Relaxed structures from a DFT study of interstitial Cu at the coherent twin boundary on (111) in BN (F-43m)

They can include metastable forms and reference structures, such as a clean host or a free molecule. Learned potentials proposed many of the starting structures, and made any amorphous part.

A guest at one site (B192CuN192, charge +1), relaxed in r2SCAN:
385
Lattice="7.6573 -4.4209 0 0 8.8419 0 0 0 33.382" pbc="T T T"
N 6.381 -2.211 1.535
N 0 0 1.535
N 2.551 0 1.535
N 5.104 -0.001 1.535
N 1.276 2.209 1.535
N 3.828 2.21 1.535
N 6.38 2.21 1.535
N -0.001 4.42 1.535
N 2.552 4.42 1.534
N 5.104 4.421 1.534
N 1.275 6.631 1.535
N 3.828 6.631 1.534
B 1.275 -0.737 2.048
B 3.827 -0.737 2.047
B 6.381 -0.737 2.048
B 0 1.473 2.048
B 2.551 1.473 2.048
B 5.104 1.473 2.048
B 7.656 1.473 2.048
B 1.276 3.683 2.047
B 3.828 3.684 2.047
B 6.381 3.684 2.047
B 2.552 5.894 2.047
B 5.104 5.894 2.047
N 5.103 -2.947 3.618
N 1.275 -0.737 3.621
N 3.826 -0.737 3.617
N 6.381 -0.737 3.62
N 0 1.473 3.621
N 2.551 1.473 3.621
N 5.104 1.473 3.62
N 7.656 1.473 3.62
N 1.276 3.682 3.617
N 3.829 3.684 3.618
N 6.382 3.685 3.617
N 2.551 5.893 3.618
B 6.38 -3.684 4.129
B 5.101 -1.472 4.128
B 1.275 0.736 4.134
B 3.827 0.736 4.131
B 6.38 0.736 4.131
B 0.001 2.946 4.131
B 2.553 2.947 4.129
B 5.107 2.948 4.128
B 1.275 5.154 4.128
B 3.828 5.157 4.129
B -0.001 7.369 4.131
B 2.551 7.367 4.129
N 6.377 -3.681 5.703
N 5.098 -1.47 5.698
N 1.275 0.736 5.714
N 3.826 0.736 5.706
N 6.38 0.736 5.706
N 0.001 2.945 5.706
N 2.557 2.948 5.703
N 5.111 2.95 5.698
N 1.275 5.149 5.698
N 3.828 5.157 5.705
N 0 7.37 5.706
N 2.55 7.363 5.703
B 7.65 -4.414 6.219
B 6.368 -2.203 6.204
B 2.548 -0.01 6.219
B 5.101 0.003 6.214
B 7.655 -0.005 6.214
B 1.285 2.211 6.219
B 3.841 2.216 6.204
B 6.385 2.211 6.214
B 2.554 4.419 6.214
B 5.104 4.423 6.214
B 1.274 6.616 6.204
B 3.826 6.63 6.214
N 7.635 -4.407 7.803
N 6.352 -2.188 7.766
N 2.549 -0.026 7.803
N 5.099 0.008 7.793
N 7.652 -0.009 7.793
N 1.299 2.221 7.803
N 3.862 2.223 7.766
N 6.39 2.21 7.793
N 2.556 4.42 7.793
N 5.102 4.424 7.793
N 1.269 6.595 7.766
N 3.826 6.627 7.793
B 7.617 -2.861 8.285
B 3.832 -0.749 8.305
B 6.363 -0.724 8.309
B 2.646 1.464 8.285
B 5.124 1.481 8.309
B 7.653 1.452 8.309
B 1.283 3.693 8.305
B 3.834 3.69 8.312
B 6.368 3.685 8.305
B 2.555 5.886 8.312
B 5.095 5.895 8.312
B 1.22 8.027 8.285
N 7.529 -2.653 9.836
N 2.871 1.436 9.836
N 1.084 7.846 9.836
N 3.884 -0.789 9.903
N 6.347 -0.701 9.911
N 7.642 1.426 9.911
N 5.152 1.484 9.911
N 3.836 3.703 9.906
N 6.308 3.66 9.903
N 1.292 3.758 9.903
N 2.565 5.877 9.906
N 5.083 5.891 9.906
Cu 1.275 0.736 9.977
B 6.29 -2.166 10.446
B 5.143 0.023 10.439
B 7.617 0.022 10.439
B 6.381 2.164 10.439
B 3.912 2.266 10.446
B 2.574 4.433 10.438
B 5.082 4.433 10.438
B 1.282 6.53 10.446
B 3.828 6.605 10.438
B 2.919 0.082 10.524
B 1.021 2.487 10.524
B 7.544 4.061 10.524
N 6.361 -2.207 12.009
N 2.6 0.01 12.008
N 5.112 0.006 12.01
N 7.647 0.003 12.01
N 1.242 2.247 12.008
N 3.841 2.225 12.009
N 6.382 2.199 12.01
N 2.556 4.422 12.002
N 5.1 4.423 12.002
N 7.641 4.373 12.008
N 1.282 6.612 12.009
N 3.827 6.626 12.002
B 5.096 -1.474 12.54
B 1.275 0.736 12.512
B 6.38 0.736 12.544
B 2.559 2.964 12.529
B 5.109 2.954 12.54
B 1.279 5.15 12.54
B 3.828 5.157 12.536
B 6.362 5.155 12.529
B 2.563 7.353 12.529
B 7.62 -1.456 12.561
B 3.862 0.758 12.561
B 0.001 7.327 12.561
N 2.553 -1.474 14.081
N 5.099 -1.472 14.09
N 7.646 -1.471 14.096
N 1.275 0.736 14.063
N 3.836 0.743 14.096
N 6.38 0.736 14.095
N 2.55 2.947 14.081
N 5.108 2.95 14.09
N 1.276 5.152 14.09
N 3.828 5.157 14.087
N 6.38 5.156 14.081
N 0.001 7.357 14.096
B 7.653 -2.948 14.61
B 3.828 -0.737 14.618
B 6.374 -0.735 14.625
B 2.553 1.477 14.61
B 5.109 1.478 14.625
B 1.275 3.684 14.618
B 3.829 3.685 14.616
B 6.381 3.683 14.618
B 0.001 5.887 14.625
B 2.553 5.892 14.616
B 5.102 5.894 14.616
B 1.278 8.101 14.61
N 1.277 -0.736 16.161
N 3.827 -0.737 16.167
N 6.378 -0.737 16.171
N 0 1.471 16.161
N 2.55 1.473 16.161
N 5.105 1.475 16.171
N 1.275 3.682 16.167
N 3.827 3.684 16.166
N 6.381 3.684 16.167
N 0 5.892 16.171
N 2.552 5.894 16.166
N 5.104 5.893 16.166
B 6.38 -2.212 16.694
B 0 -0.001 16.693
B 2.551 0 16.693
B 5.103 0 16.698
B 7.656 -0.002 16.698
B 1.275 2.209 16.693
B 3.827 2.211 16.694
B 6.381 2.21 16.698
B 2.552 4.42 16.694
B 5.104 4.42 16.694
B 1.276 6.631 16.694
B 3.828 6.631 16.694
N 6.381 -2.212 18.245
N 0 -0.001 18.244
N 2.551 0 18.244
N 5.104 0 18.247
N 1.275 2.209 18.244
N 3.827 2.21 18.245
N 6.381 2.21 18.247
N -0.001 4.42 18.247
N 2.552 4.421 18.245
N 5.104 4.42 18.245
N 1.276 6.632 18.245
N 3.828 6.631 18.245
B 2.552 -1.474 18.772
B 5.104 -1.475 18.773
B 1.275 0.736 18.772
B 3.827 0.736 18.773
B 6.38 0.736 18.774
B -0.001 2.946 18.773
B 2.551 2.947 18.772
B 5.104 2.947 18.773
B 1.276 5.157 18.773
B 3.828 5.157 18.772
B 6.381 5.157 18.772
B 0 7.368 18.773
N 2.552 -1.474 20.325
N 5.104 -1.474 20.326
N 1.275 0.736 20.325
N 3.828 0.736 20.326
N 6.38 0.736 20.326
N -0.001 2.946 20.326
N 2.551 2.947 20.325
N 5.104 2.947 20.326
N 1.276 5.157 20.326
N 3.828 5.157 20.325
N 6.38 5.157 20.325
N 0 7.368 20.326
B 1.276 -0.737 20.851
B 3.828 -0.737 20.851
B 6.38 -0.738 20.851
B -0.001 1.473 20.851
B 2.551 1.473 20.851
B 5.104 1.473 20.851
B 1.275 3.684 20.851
B 3.828 3.684 20.851
B 6.38 3.684 20.851
B -0.001 5.894 20.851
B 2.552 5.894 20.851
B 5.104 5.894 20.851
N 3.828 -0.737 22.406
N 6.38 -0.737 22.406
N -0.001 1.473 22.406
N 2.552 1.473 22.406
N 5.104 1.473 22.406
N 1.275 3.684 22.406
N 3.828 3.684 22.406
N 6.38 3.683 22.406
N -0.001 5.894 22.406
N 2.552 5.894 22.406
N 5.104 5.894 22.406
N 1.276 8.105 22.406
B 6.38 -2.211 22.929
B 2.552 -0.001 22.929
B 5.104 -0.001 22.929
B 1.275 2.21 22.929
B 3.828 2.21 22.929
B 6.38 2.21 22.929
B -0.001 4.42 22.929
B 2.552 4.42 22.929
B 5.104 4.42 22.929
B 1.276 6.631 22.929
B 3.828 6.631 22.929
B -0.001 8.841 22.929
N 6.38 -2.211 24.486
N 2.552 -0.001 24.486
N 5.104 -0.001 24.486
N 1.275 2.21 24.486
N 3.828 2.21 24.486
N 6.38 2.21 24.486
N -0.001 4.42 24.486
N 2.552 4.42 24.486
N 5.104 4.42 24.486
N 1.276 6.631 24.486
N 3.828 6.631 24.486
N -0.001 8.841 24.486
B 5.104 -1.474 25.012
B 1.275 0.736 25.012
B 3.828 0.736 25.012
B 6.38 0.736 25.012
B -0.001 2.947 25.012
B 2.552 2.947 25.012
B 5.104 2.947 25.012
B 1.275 5.157 25.012
B 3.828 5.157 25.012
B 6.38 5.157 25.012
B -0.001 7.368 25.012
B 2.552 7.368 25.012
N 5.104 -1.474 26.584
N 1.275 0.736 26.584
N 3.828 0.736 26.584
N 6.38 0.736 26.584
N -0.001 2.947 26.584
N 2.552 2.947 26.584
N 5.104 2.947 26.584
N 1.275 5.157 26.584
N 3.828 5.157 26.584
N 6.38 5.157 26.584
N -0.001 7.368 26.584
N 2.552 7.368 26.584
B 6.38 -2.211 27.107
B 2.552 -0.001 27.107
B 5.104 -0.001 27.107
B 1.275 2.21 27.107
B 3.828 2.21 27.107
B 6.38 2.21 27.107
B -0.001 4.42 27.107
B 2.552 4.42 27.107
B 5.104 4.42 27.107
B 1.275 6.631 27.107
B 3.828 6.631 27.107
B -0.001 8.841 27.107
N 6.38 -2.211 28.668
N 2.552 -0.001 28.668
N 5.104 -0.001 28.668
N 1.275 2.21 28.668
N 3.828 2.21 28.668
N 6.38 2.21 28.668
N -0.001 4.42 28.668
N 2.552 4.42 28.668
N 5.104 4.42 28.668
N 1.275 6.631 28.668
N 3.828 6.631 28.668
N -0.001 8.841 28.668
B 3.828 -0.737 29.186
B 6.38 -0.737 29.186
B -0.001 1.473 29.186
B 2.552 1.473 29.186
B 5.104 1.473 29.186
B 1.275 3.684 29.186
B 3.828 3.684 29.186
B 6.38 3.684 29.186
B -0.001 5.894 29.186
B 2.552 5.894 29.186
B 5.104 5.894 29.186
B 1.275 8.104 29.186
N 3.828 -0.737 30.75
N 6.38 -0.737 30.75
N -0.001 1.473 30.75
N 2.552 1.473 30.75
N 5.104 1.473 30.75
N 1.275 3.684 30.75
N 3.828 3.684 30.75
N 6.38 3.684 30.75
N -0.001 5.894 30.75
N 2.552 5.894 30.75
N 5.104 5.894 30.75
N 1.275 8.104 30.75
B 5.104 -1.474 31.267
B 1.275 0.736 31.266
B 3.828 0.736 31.267
B 6.38 0.736 31.267
B -0.001 2.947 31.267
B 2.552 2.947 31.267
B 5.104 2.947 31.267
B 1.275 5.157 31.267
B 3.828 5.157 31.267
B 6.38 5.157 31.267
B -0.001 7.368 31.267
B 2.552 7.368 31.267
N 6.38 -3.685 32.833
N 5.104 -1.474 32.833
N 1.275 0.736 32.833
N 3.828 0.736 32.833
N 6.38 0.736 32.833
N -0.001 2.947 32.833
N 2.552 2.947 32.833
N 5.104 2.947 32.833
N 7.657 2.947 32.833
N 1.275 5.157 32.833
N 3.828 5.157 32.833
N 2.552 7.368 32.833
B 6.38 -2.211 33.348
B -0.001 0 33.348
B 2.552 0 33.348
B 5.104 -0.001 33.348
B 1.276 2.21 33.348
B 3.828 2.21 33.348
B 6.38 2.21 33.348
B -0.001 4.42 33.348
B 2.552 4.42 33.348
B 5.104 4.42 33.348
B 1.275 6.631 33.348
B 3.828 6.631 33.348

A guest at one site (B192CuN192, charge +1), relaxed in r2SCAN:
385
Lattice="7.6573 -4.4209 0 0 8.8419 0 0 0 33.382" pbc="T T T"
N 3.845 -2.22 1.522
N 6.393 -2.218 1.513
N 2.571 -0.012 1.51
N 5.118 -0.007 1.517
N 1.293 2.202 1.509
N 3.856 2.208 1.502
N 6.399 2.201 1.517
N 0.014 4.41 1.513
N 2.571 4.413 1.515
N 5.125 4.415 1.516
N 1.293 6.615 1.512
N 0.015 8.83 1.513
B 5.12 -2.955 2.031
B 3.845 -0.747 2.031
B 6.39 -0.744 2.021
B 0.01 1.463 2.015
B 2.585 1.47 2.002
B 5.125 1.467 2.026
B 1.293 3.676 2.016
B 3.854 3.681 2.017
B 6.397 3.673 2.026
B 0.016 5.879 2.025
B 2.569 5.884 2.03
B 1.293 8.085 2.015
N 2.599 1.476 3.545
N 3.847 -0.748 3.612
N 6.388 -0.745 3.594
N 0.007 1.46 3.585
N 5.128 1.465 3.607
N 1.296 3.677 3.589
N 3.86 3.685 3.593
N 6.396 3.667 3.609
N 0.016 5.873 3.6
N 2.569 5.883 3.61
N 5.121 5.884 3.615
N 1.291 8.077 3.578
B 1.308 0.714 4.021
B 5.12 -1.487 4.127
B 7.655 -1.474 4.071
B 3.86 0.73 4.11
B 6.396 0.722 4.121
B 5.121 2.934 4.126
B 2.601 2.955 4.059
B 1.293 5.148 4.121
B 6.39 5.134 4.116
B 3.843 5.155 4.128
B 0.012 7.339 4.1
B 2.567 7.356 4.12
N 1.485 0.803 5.481
N 0.019 2.955 5.644
N 2.563 -1.477 5.702
N 5.126 -1.492 5.717
N 3.883 0.728 5.702
N 6.391 0.703 5.708
N 5.104 2.927 5.717
N 7.651 2.864 5.671
N 2.617 2.993 5.671
N 1.289 5.148 5.706
N 6.341 5.107 5.714
N 3.826 5.161 5.714
B 1.378 2.281 5.822
B 3.836 -2.215 6.241
B 6.387 -2.223 6.237
B 2.619 0.005 6.172
B 5.124 -0.017 6.238
B 6.348 2.141 6.244
B 3.844 2.195 6.241
B 0.018 4.421 6.233
B 2.562 4.441 6.239
B 1.293 6.608 6.237
B 7.374 4.139 6.287
B 5.057 4.404 6.25
Cu 0.663 1.108 7.019
N 3.824 -2.205 7.812
N 2.518 0.012 7.803
N 5.077 -0.002 7.813
N 7.645 0.008 7.814
N 3.805 2.213 7.822
N 6.329 2.157 7.819
N 7.552 4.135 7.807
N 2.556 4.439 7.817
N 5.077 4.419 7.824
N 1.284 6.589 7.807
N 6.366 -2.17 7.853
N 1.295 2.339 8.104
B 3.808 -0.735 8.345
B 7.633 1.462 8.348
B 2.558 5.891 8.348
B 6.348 -0.693 8.362
B 2.555 1.512 8.436
B 5.071 1.455 8.354
B 6.298 3.625 8.388
B 3.806 3.69 8.359
B 1.284 3.773 8.399
B 5.086 5.899 8.368
B 1.247 8.021 8.351
B 7.624 -2.638 8.598
N 3.809 -0.73 9.922
N 6.362 -0.719 9.938
N 5.083 1.476 9.931
N 7.637 1.485 9.925
N 3.806 3.691 9.934
N 6.344 3.68 9.942
N 2.542 5.909 9.926
N 5.086 5.903 9.936
N 1.252 8.109 9.919
N 7.624 -2.922 10.018
N 2.553 1.475 9.981
N 1.267 3.739 9.98
B 3.808 -2.199 10.461
B 6.336 -2.187 10.506
B 2.538 0.001 10.469
B 5.082 0.012 10.465
B 7.642 0.025 10.482
B 1.281 2.243 10.516
B 3.821 2.219 10.482
B 6.358 2.211 10.467
B 2.541 4.446 10.482
B 5.079 4.425 10.471
B 7.629 4.411 10.467
B 1.259 6.637 10.459
N 3.812 -2.199 12.016
N 6.355 -2.194 12.035
N 2.534 0.003 12.018
N 5.085 0.01 12.017
N 7.637 0.015 12.027
N 1.266 2.228 12.04
N 3.818 2.223 12.027
N 6.364 2.216 12.018
N 2.544 4.437 12.029
N 5.088 4.431 12.02
N 7.64 4.425 12.016
N 1.26 6.639 12.013
B 1.262 0.743 12.549
B 3.813 0.746 12.547
B 6.362 0.747 12.55
B 5.092 2.957 12.55
B 7.642 2.952 12.544
B 1.262 5.169 12.55
B 6.363 5.165 12.549
B 2.536 7.375 12.545
B 5.082 -1.46 12.554
B 7.64 -1.457 12.558
B 2.545 2.963 12.559
B 3.815 5.171 12.551
N 6.368 -3.676 14.097
N 5.088 -1.463 14.1
N 7.643 -1.463 14.101
N 1.263 0.744 14.097
N 3.814 0.745 14.097
N 6.365 0.746 14.099
N 2.542 2.958 14.103
N 5.093 2.957 14.099
N 7.644 2.954 14.095
N 1.263 5.167 14.098
N 3.818 5.168 14.1
N 2.538 7.375 14.096
B 5.092 -2.938 14.624
B 7.645 -2.939 14.623
B 1.263 -0.73 14.622
B 3.814 -0.728 14.624
B 6.366 -0.727 14.625
B 2.54 1.482 14.624
B 5.092 1.482 14.624
B 7.644 1.482 14.623
B 1.264 3.694 14.626
B 3.819 3.694 14.626
B 6.369 3.692 14.623
B 2.54 5.903 14.624
N 5.095 -2.94 16.174
N 7.647 -2.94 16.173
N 1.266 -0.73 16.173
N 3.817 -0.73 16.174
N 6.37 -0.729 16.175
N 2.542 1.481 16.174
N 5.094 1.481 16.174
N 7.647 1.481 16.174
N 1.266 3.692 16.175
N 3.819 3.692 16.175
N 6.371 3.691 16.174
N 2.542 5.902 16.174
B 7.648 -4.415 16.697
B 3.819 -2.204 16.698
B 6.372 -2.204 16.698
B 2.542 0.006 16.698
B 5.095 0.007 16.698
B 7.647 0.007 16.698
B 1.267 2.217 16.698
B 3.819 2.217 16.698
B 6.371 2.217 16.697
B 2.543 4.428 16.698
B 5.096 4.428 16.698
B 1.267 6.638 16.697
N 7.65 -4.416 18.25
N 1.269 2.216 18.25
N 6.374 2.216 18.25
N 1.269 6.637 18.25
N 3.821 -2.205 18.25
N 6.374 -2.205 18.25
N 2.545 0.005 18.25
N 5.097 0.005 18.25
N 7.65 0.006 18.25
N 3.821 2.216 18.25
N 2.545 4.426 18.25
N 5.098 4.426 18.25
B 6.375 -3.679 18.772
B 2.546 -1.469 18.772
B 5.098 -1.469 18.772
B 7.651 -1.469 18.772
B 1.27 0.742 18.772
B 3.822 0.742 18.772
B 6.374 0.742 18.772
B 2.546 2.952 18.772
B 5.098 2.952 18.772
B 7.651 2.952 18.772
B 1.27 5.163 18.772
B 3.822 5.163 18.772
N 6.377 -3.68 20.327
N 2.548 -1.47 20.327
N 5.101 -1.47 20.327
N 7.653 -1.47 20.327
N 1.272 0.74 20.327
N 3.824 0.74 20.327
N 6.377 0.74 20.327
N 2.548 2.951 20.327
N 5.101 2.951 20.327
N 7.653 2.951 20.327
N 1.272 5.161 20.327
N 3.824 5.161 20.327
B 5.101 -2.944 20.847
B 7.654 -2.944 20.847
B 1.273 -0.734 20.847
B 3.825 -0.734 20.847
B 6.377 -0.734 20.847
B 2.549 1.477 20.847
B 5.101 1.477 20.847
B 7.654 1.477 20.847
B 1.273 3.687 20.847
B 3.825 3.687 20.847
B 6.378 3.687 20.847
B 2.549 5.898 20.847
N 5.104 -2.945 22.404
N 7.656 -2.945 22.404
N 1.275 -0.735 22.404
N 3.827 -0.735 22.404
N 6.38 -0.735 22.404
N 2.551 1.475 22.404
N 5.104 1.475 22.404
N 7.656 1.475 22.404
N 1.275 3.686 22.404
N 3.827 3.686 22.404
N 6.38 3.686 22.404
N 2.551 5.896 22.404
B 3.828 -2.209 22.922
B 6.381 -2.209 22.922
B -0.001 0.001 22.922
B 2.552 0.001 22.922
B 5.104 0.001 22.922
B 1.276 2.212 22.922
B 3.828 2.212 22.922
B 6.38 2.212 22.922
B -0.001 4.422 22.922
B 2.552 4.422 22.922
B 5.104 4.422 22.922
B 1.276 6.633 22.922
N 3.83 -2.21 24.48
N 6.383 -2.21 24.48
N 0.002 0 24.48
N 2.554 0 24.48
N 5.107 0 24.48
N 1.278 2.211 24.48
N 3.83 2.211 24.48
N 6.383 2.211 24.48
N 0.002 4.421 24.48
N 2.554 4.421 24.48
N 5.107 4.421 24.48
N 1.278 6.631 24.48
B 6.384 -3.685 25.002
B 2.555 -1.474 25.002
B 5.107 -1.474 25.002
B 1.279 0.736 25.002
B 3.831 0.736 25.002
B 6.384 0.736 25.002
B 0.002 2.947 25.002
B 2.555 2.947 25.002
B 5.107 2.947 25.002
B 1.279 5.157 25.002
B 3.831 5.157 25.002
B 0.003 7.368 25.002
N 6.386 -3.686 26.575
N 2.557 -1.476 26.576
N 5.11 -1.476 26.576
N 1.281 0.735 26.575
N 3.834 0.735 26.576
N 6.386 0.735 26.575
N 0.005 2.945 26.575
N 2.557 2.945 26.575
N 5.11 2.945 26.576
N 1.281 5.156 26.576
N 3.834 5.156 26.575
N 0.005 7.366 26.575
B 3.834 -2.213 27.093
B 6.387 -2.213 27.093
B 0.006 -0.002 27.093
B 2.558 -0.002 27.093
B 5.11 -0.002 27.093
B 1.282 2.208 27.093
B 3.834 2.208 27.093
B 6.387 2.208 27.093
B 0.006 4.419 27.093
B 2.558 4.419 27.093
B 5.111 4.419 27.093
B 1.282 6.629 27.093
N 3.837 -2.214 28.656
N 6.389 -2.214 28.656
N 0.008 -0.004 28.656
N 2.56 -0.004 28.656
N 5.113 -0.004 28.656
N 1.284 2.207 28.656
N 3.837 2.207 28.656
N 6.389 2.207 28.656
N 0.008 4.417 28.656
N 2.56 4.417 28.656
N 5.113 4.417 28.656
N 1.284 6.628 28.656
B 5.114 -2.951 29.169
B 1.285 -0.741 29.169
B 3.837 -0.741 29.169
B 6.389 -0.741 29.169
B 0.009 1.47 29.169
B 2.561 1.47 29.169
B 5.114 1.47 29.169
B 1.285 3.68 29.169
B 3.838 3.68 29.169
B 6.39 3.68 29.169
B 0.009 5.89 29.169
B 2.561 5.89 29.169
N 5.116 -2.952 30.735
N 1.287 -0.743 30.735
N 3.839 -0.742 30.735
N 6.391 -0.742 30.735
N 0.011 1.468 30.735
N 2.563 1.468 30.735
N 5.116 1.469 30.735
N 1.287 3.678 30.735
N 3.84 3.679 30.735
N 6.393 3.679 30.734
N 0.011 5.889 30.735
N 2.564 5.889 30.735
B 6.393 -3.69 31.246
B 2.564 -1.48 31.247
B 5.116 -1.479 31.247
B 1.288 0.731 31.247
B 3.84 0.731 31.246
B 6.392 0.731 31.247
B 0.011 2.941 31.246
B 2.564 2.942 31.246
B 5.118 2.942 31.245
B 1.288 5.151 31.246
B 3.841 5.152 31.247
B 0.012 7.362 31.247
N 6.395 -3.691 32.814
N 5.117 -1.48 32.816
N 1.29 0.729 32.815
N 3.843 0.73 32.813
N 6.394 0.73 32.816
N 0.012 2.94 32.814
N 2.567 2.941 32.814
N 5.122 2.942 32.813
N 1.29 5.149 32.814
N 3.843 5.151 32.817
N 0.014 7.36 32.815
N 2.567 7.359 32.815
B 3.843 -2.218 33.328
B 6.393 -2.217 33.324
B 0.014 -0.009 33.324
B 2.568 -0.01 33.324
B 5.117 -0.007 33.326
B 1.29 2.203 33.323
B 3.848 2.206 33.32
B 6.397 2.203 33.326
B 0.013 4.412 33.324
B 2.568 4.414 33.325
B 5.122 4.415 33.324
B 1.291 6.62 33.324
